Relaxed structures: I4/m Nb5Te4(100) on P21/m PbTi3O7(001)

2 cells of Nb5Te4(100) on 3 of PbTi3O7(001), with [001] along [010]; the film is strained by +3.4% and −4.4% in the plane and +1.6% along its normal. The learned potential PET-MAD placed the film on the substrate, for up to three pairs of terminations. DFT then relaxed up to 6 Å on each side of the interface, with the rest of the substrate held and the rest of the film rigid, and the same atoms of each slab alone.

The interface (30 Nb, 84 O, 12 Pb, 24 Te and 36 Ti atoms), relaxed in r2SCAN+rVV10:
186
Lattice="3.8079 0 0 0 19.7543 0 0 0 51.84" pbc="T T F"
O 0.955 0.889 6.533
O 0.955 7.474 6.533
O 0.955 14.059 6.533
O 0.955 3.872 7.011
O 0.955 10.457 7.011
O 0.955 17.042 7.011
Ti 0.956 5.826 7.259
Ti 0.956 12.411 7.259
Ti 0.956 18.995 7.259
O 2.858 5.766 7.552
O 2.858 12.35 7.552
O 2.858 18.935 7.552
Ti 0.956 2.302 7.81
Ti 0.956 8.887 7.81
Ti 0.956 15.472 7.81
O 2.858 1.983 8.391
O 2.858 8.568 8.391
O 2.858 15.153 8.391
O 0.954 6.561 9.018
O 0.954 13.146 9.018
O 0.954 19.731 9.018
Ti 2.859 6.417 9.428
Ti 2.859 13.002 9.428
Ti 2.859 19.587 9.428
O 0.954 2.863 9.809
O 0.954 9.448 9.809
O 0.954 16.033 9.809
O 2.86 4.82 10.141
O 2.86 11.405 10.141
O 2.86 17.989 10.141
Ti 2.854 2.895 10.275
Ti 2.854 9.48 10.275
Ti 2.854 16.065 10.275
O 2.855 0.94 10.938
O 2.855 7.525 10.938
O 2.855 14.11 10.938
O 2.856 3.151 12.098
O 2.856 9.736 12.098
O 2.856 16.321 12.098
Pb 0.952 4.875 12.349
Pb 0.952 11.46 12.349
Pb 0.952 18.045 12.349
Ti 2.856 1.275 12.88
Ti 2.856 7.86 12.88
Ti 2.856 14.445 12.88
O 0.952 1.482 13.167
O 0.952 8.067 13.167
O 0.952 14.652 13.167
O 2.856 6.071 13.368
O 2.856 12.656 13.368
O 2.856 19.241 13.368
O 0.952 4.048 14.537
O 0.952 10.633 14.537
O 0.952 17.218 14.537
O 2.856 2.053 14.738
O 2.856 8.638 14.738
O 2.856 15.222 14.738
Ti 0.952 2.26 15.025
Ti 0.952 8.844 15.025
Ti 0.952 15.429 15.025
Pb 2.856 5.244 15.557
Pb 2.856 11.829 15.557
Pb 2.856 18.414 15.557
O 0.952 0.384 15.807
O 0.952 6.968 15.807
O 0.952 13.553 15.807
O 0.952 2.64 16.981
O 0.952 9.225 16.981
O 0.952 15.81 16.981
Ti 0.952 0.667 17.605
Ti 0.952 7.252 17.605
Ti 0.952 13.837 17.605
O 0.952 5.335 17.893
O 0.952 11.92 17.893
O 0.952 18.504 17.893
O 2.856 0.746 18.009
O 2.856 7.33 18.009
O 2.856 13.915 18.009
Ti 0.952 3.701 18.574
Ti 0.952 10.285 18.574
Ti 0.952 16.87 18.574
O 2.856 3.442 19.035
O 2.856 10.027 19.035
O 2.856 16.611 19.035
O 0.952 1.618 19.483
O 0.952 8.203 19.483
O 0.952 14.788 19.483
Ti 2.856 1.359 19.945
Ti 2.856 7.944 19.945
Ti 2.856 14.529 19.945
O 0.952 4.314 20.509
O 0.952 10.899 20.509
O 0.952 17.484 20.509
O 2.856 6.31 20.625
O 2.856 12.895 20.625
O 2.856 19.479 20.625
Ti 2.856 4.393 20.913
Ti 2.856 10.977 20.913
Ti 2.856 17.562 20.913
O 2.858 2.402 21.52
O 2.859 9.025 21.528
O 2.867 15.562 21.511
Pb 0.768 13.273 22.639
O 2.862 4.647 22.698
O 2.908 11.288 22.708
O 2.822 17.797 22.733
Pb 0.975 6.345 23.09
Pb 0.946 19.501 23.147
Ti 2.861 2.733 23.414
Ti 2.893 9.397 23.46
O 0.956 2.948 23.672
Ti 2.787 16.029 23.679
O 0.99 9.546 23.815
O 2.783 14.186 23.825
O 0.895 16.194 23.945
O 2.883 7.607 23.965
O 2.846 1.011 24.097
O 2.863 3.541 25.193
O 0.963 5.543 25.348
O 2.898 10.091 25.345
O 0.907 18.9 25.366
Ti 0.963 3.67 25.462
O 2.796 16.677 25.511
Ti 0.992 9.92 25.796
Ti 0.891 17.18 25.842
Pb 2.903 12.707 25.983
Pb 2.891 6.96 26.257
Pb 2.872 0.77 26.447
O 0.941 2.244 26.603
O 1.015 11.554 26.642
O 0.984 8.487 26.796
O 0.847 17.167 27.618
Te 2.695 14.545 28.439
Te 2.67 4.623 28.497
Nb 0.79 16.477 29.545
Nb 0.773 6.448 29.782
Nb 0.786 13.975 30.398
Nb 0.768 3.995 30.465
Te 2.695 18.401 30.732
Te 2.677 8.46 30.79
Nb 2.689 15.609 31.63
Nb 2.674 5.666 31.7
Te 2.673 2.759 32.204
Te 2.688 12.691 32.167
Nb 0.785 17.435 32.728
Nb 0.771 7.528 32.785
Nb 0.784 14.378 33.52
Nb 0.771 4.474 33.562
Te 0.776 0.171 33.896
Te 0.776 10.051 33.894
Te 2.687 16.238 34.514
Te 2.675 6.334 34.566
Nb 2.681 1.984 34.911
Nb 2.681 11.861 34.911
Nb 2.679 8.898 35.696
Nb 2.679 18.775 35.696
Te 0.777 3.678 36.231
Te 0.777 13.555 36.231
Nb 0.775 0.784 36.855
Nb 0.775 10.661 36.855
Te 0.774 7.761 37.477
Te 0.774 17.639 37.477
Nb 2.679 2.545 38.014
Nb 2.679 12.422 38.014
Nb 2.679 9.458 38.797
Nb 2.679 19.335 38.797
Te 2.681 5.129 39.154
Te 2.681 15.006 39.154
Te 0.775 1.384 39.812
Te 0.775 11.261 39.812
Nb 0.779 6.968 40.174
Nb 0.779 16.846 40.174
Nb 0.778 3.921 40.941
Nb 0.778 13.798 40.941
Te 2.68 8.646 41.573
Te 2.68 18.523 41.573
Nb 2.683 5.725 42.007
Nb 2.683 15.602 42.007
Te 2.68 2.895 42.855
Te 2.68 12.772 42.855
Nb 0.778 7.333 43.304
Nb 0.778 17.21 43.304
Nb 0.776 4.827 43.889
Nb 0.776 14.704 43.889
Te 2.685 6.502 45.35
Te 2.685 16.379 45.35

The strained slab of I4/m Nb5Te4(100) alone (30 Nb and 24 Te atoms), relaxed in r2SCAN+rVV10:
54
Lattice="3.8079 0 0 0 19.7543 0 0 0 30.24" pbc="T T F"
Te 2.664 4.884 6.613
Te 2.664 14.761 6.613
Nb 0.76 6.502 8.053
Nb 0.76 16.379 8.053
Nb 0.76 4.069 8.609
Nb 0.76 13.946 8.609
Te 2.664 8.478 9.13
Te 2.664 18.355 9.13
Nb 2.664 5.658 9.953
Nb 2.664 15.536 9.953
Te 2.664 2.759 10.399
Te 2.664 12.636 10.399
Nb 0.76 7.5 11.084
Nb 0.76 17.378 11.084
Nb 0.76 4.429 11.799
Nb 0.76 14.306 11.799
Te 0.76 0.142 12.164
Te 0.76 10.019 12.164
Te 2.664 6.281 12.836
Te 2.664 16.158 12.836
Nb 2.665 1.941 13.167
Nb 2.665 11.818 13.167
Nb 2.662 8.856 13.951
Nb 2.662 18.733 13.951
Te 0.76 3.635 14.486
Te 0.76 13.513 14.486
Nb 0.758 0.741 15.11
Nb 0.758 10.618 15.11
Te 0.758 7.719 15.732
Te 0.758 17.596 15.732
Nb 2.662 2.503 16.269
Nb 2.662 12.38 16.269
Nb 2.663 9.415 17.052
Nb 2.663 19.293 17.052
Te 2.665 5.087 17.409
Te 2.665 14.964 17.409
Te 0.759 1.342 18.067
Te 0.759 11.219 18.067
Nb 0.762 6.926 18.429
Nb 0.762 16.803 18.429
Nb 0.762 3.878 19.195
Nb 0.762 13.755 19.195
Te 2.664 8.604 19.828
Te 2.664 18.481 19.828
Nb 2.667 5.683 20.262
Nb 2.667 15.56 20.262
Te 2.663 2.853 21.11
Te 2.663 12.73 21.11
Nb 0.761 7.29 21.559
Nb 0.761 17.168 21.559
Nb 0.759 4.784 22.145
Nb 0.759 14.662 22.145
Te 2.669 6.459 23.605
Te 2.669 16.336 23.605

The interface (30 Nb, 84 O, 12 Pb, 24 Te and 36 Ti atoms), relaxed in r2SCAN+rVV10:
186
Lattice="3.8079 0 0 0 19.7543 0 0 0 51.84" pbc="T T F"
O 2.854 1.172 6.757
O 2.854 7.757 6.757
O 2.854 14.341 6.757
Pb 0.947 2.668 7.009
Pb 0.947 9.253 7.009
Pb 0.947 15.838 7.009
O 2.854 4.562 7.916
O 2.854 11.147 7.916
O 2.854 17.732 7.916
Ti 2.851 6.394 7.963
Ti 2.851 12.979 7.963
Ti 2.851 19.564 7.963
O 0.948 6.572 8.253
O 0.948 13.157 8.253
O 0.948 19.742 8.253
O 0.948 2.515 9.321
O 0.948 9.1 9.321
O 0.948 15.685 9.321
O 2.852 0.556 9.779
O 2.852 7.141 9.779
O 2.852 13.726 9.779
Ti 0.949 0.778 10.046
Ti 0.949 7.363 10.046
Ti 0.949 13.948 10.046
Pb 2.853 3.824 10.167
Pb 2.853 10.409 10.167
Pb 2.853 16.994 10.167
O 0.948 5.472 10.769
O 0.948 12.057 10.769
O 0.948 18.642 10.769
O 0.949 1.133 11.941
O 0.949 7.718 11.941
O 0.949 14.303 11.941
Ti 0.952 5.727 12.562
Ti 0.952 12.312 12.562
Ti 0.952 18.896 12.562
O 0.952 3.81 12.85
O 0.952 10.395 12.85
O 0.952 16.979 12.85
O 2.856 5.806 12.965
O 2.856 12.39 12.965
O 2.856 18.975 12.965
Ti 0.952 2.176 13.53
Ti 0.952 8.76 13.53
Ti 0.952 15.345 13.53
O 2.856 1.917 13.991
O 2.856 8.502 13.991
O 2.856 15.086 13.991
O 0.952 0.093 14.44
O 0.952 6.678 14.44
O 0.952 13.263 14.44
Ti 2.856 6.419 14.901
Ti 2.856 13.004 14.901
Ti 2.856 19.589 14.901
O 0.952 2.789 15.466
O 0.952 9.374 15.466
O 0.952 15.959 15.466
O 2.856 4.785 15.581
O 2.856 11.37 15.581
O 2.856 17.954 15.581
Ti 2.856 2.868 15.87
Ti 2.856 9.453 15.87
Ti 2.856 16.037 15.87
O 2.856 0.895 16.494
O 2.856 7.479 16.494
O 2.856 14.064 16.494
O 2.856 3.151 17.668
O 2.856 9.736 17.668
O 2.856 16.321 17.668
Pb 0.952 4.875 17.918
Pb 0.952 11.46 17.918
Pb 0.952 18.045 17.918
Ti 2.856 1.275 18.449
Ti 2.856 7.86 18.449
Ti 2.856 14.445 18.449
O 0.952 1.482 18.737
O 0.952 8.067 18.737
O 0.952 14.652 18.737
O 2.856 6.071 18.938
O 2.856 12.656 18.938
O 2.856 19.241 18.938
O 0.952 4.048 20.106
O 0.952 10.633 20.106
O 0.952 17.218 20.106
O 2.856 2.053 20.308
O 2.856 8.638 20.308
O 2.856 15.222 20.308
Ti 0.952 2.26 20.595
Ti 0.952 8.844 20.595
Ti 0.952 15.429 20.595
Pb 2.856 5.244 21.126
Pb 2.856 11.829 21.126
Pb 2.856 18.414 21.126
O 0.952 0.384 21.376
O 0.952 6.968 21.376
O 0.952 13.553 21.376
O 0.952 2.628 22.546
O 0.952 9.172 22.523
O 0.952 15.754 22.577
Ti 0.952 0.678 23.178
Ti 0.952 7.25 23.18
Ti 0.952 13.809 23.227
O 0.952 11.891 23.253
O 0.953 5.31 23.399
O 0.952 18.507 23.404
O 2.857 0.769 23.629
O 2.857 7.254 23.628
O 2.857 13.795 23.772
Ti 0.953 10.318 24.023
Ti 0.953 3.711 24.095
Ti 0.952 16.889 24.079
O 2.857 10.172 24.442
O 2.856 16.668 24.495
O 2.857 3.528 24.57
O 0.953 8.149 25.042
O 0.953 1.635 25.076
O 0.952 14.636 25.178
Ti 2.857 1.302 25.567
Ti 2.857 7.808 25.584
O 0.953 11.079 25.822
Ti 2.856 14.366 25.782
O 0.953 4.34 26.006
O 0.952 17.479 26.003
Ti 2.856 17.418 26.227
O 2.857 19.425 26.163
Ti 2.857 4.35 26.311
Ti 2.857 10.927 26.274
O 2.857 6.249 26.458
O 2.857 9.158 26.82
O 2.856 12.876 26.834
O 2.856 15.759 26.999
O 2.857 2.659 27.123
Te 0.953 0.264 28.45
Te 0.954 10.466 28.642
Nb 2.857 2.246 29.293
Nb 2.858 12.426 29.276
Te 0.954 4.233 30.24
Te 0.954 14.319 30.298
Nb 2.857 19.453 30.381
Nb 2.858 9.659 30.578
Nb 0.954 1.417 31.299
Nb 0.954 11.476 31.319
Te 0.954 8.247 31.98
Te 0.954 18.206 32.025
Nb 2.857 3.201 32.236
Nb 2.858 13.198 32.249
Nb 2.858 10.135 33.203
Nb 2.858 0.241 33.269
Te 2.857 5.705 33.647
Te 2.858 15.634 33.669
Te 0.954 2.143 34.167
Te 0.954 12.036 34.16
Nb 0.955 7.614 34.694
Nb 0.955 17.491 34.694
Nb 0.952 4.651 35.478
Nb 0.952 14.529 35.478
Te 2.858 9.308 36.014
Te 2.858 19.185 36.014
Nb 2.856 6.414 36.637
Nb 2.856 16.291 36.637
Te 2.856 3.514 37.259
Te 2.856 13.392 37.259
Nb 0.952 8.175 37.797
Nb 0.952 18.052 37.797
Nb 0.953 5.211 38.58
Nb 0.953 15.088 38.58
Te 0.954 0.882 38.936
Te 0.954 10.759 38.936
Te 2.857 7.015 39.595
Te 2.857 16.892 39.595
Nb 2.86 2.722 39.956
Nb 2.86 12.599 39.956
Nb 2.86 9.551 40.723
Nb 2.86 19.428 40.723
Te 0.954 4.399 41.356
Te 0.954 14.277 41.356
Nb 0.957 1.478 41.79
Nb 0.957 11.356 41.79
Te 0.953 8.526 42.638
Te 0.953 18.403 42.638
Nb 2.859 3.086 43.086
Nb 2.859 12.963 43.086
Nb 2.857 0.58 43.672
Nb 2.857 10.457 43.672
Te 0.959 2.255 45.133
Te 0.959 12.132 45.133
